Relaxed structures: Fm-3m Na2Te(110) on F-43m BN(110)

1 cell of Na2Te(110) on 4 of BN(110), with [1-10] along [1-10]; the film is strained by +0.0% and +0.0% in the plane and +0.1% along its normal. The learned potential PET-MAD placed the film on the substrate, for up to three pairs of terminations. DFT then relaxed up to 6 Å on each side of the interface, with the rest of the substrate held and the rest of the film rigid, and the same atoms of each slab alone.

The strained slab of Fm-3m Na2Te(110) alone (16 Na and 8 Te atoms), relaxed in r2SCAN+rVV10:
24
Lattice="5.1061 0 0 0 7.2211 0 0 0 32" pbc="T T F"
Te 2.559 4.135 7.117
Na 0.005 2.51 7.18
Na 0.005 5.759 7.184
Te 5.103 0.527 9.559
Na 2.553 2.347 9.624
Na 2.552 5.924 9.622
Na 5.103 2.329 12.166
Te 2.55 4.135 12.166
Na 5.103 5.94 12.166
Te 5.103 0.524 14.722
Na 2.55 2.329 14.722
Na 2.55 5.94 14.722
Na 5.103 2.329 17.277
Te 2.55 4.135 17.277
Na 5.103 5.94 17.277
Te 5.103 0.524 19.833
Na 2.55 2.329 19.833
Na 2.55 5.94 19.833
Na 5.104 2.313 22.376
Te 2.549 4.138 22.442
Na 5.103 5.958 22.376
Na 2.559 2.15 24.817
Na 2.56 6.121 24.819
Te 0.008 0.525 24.883
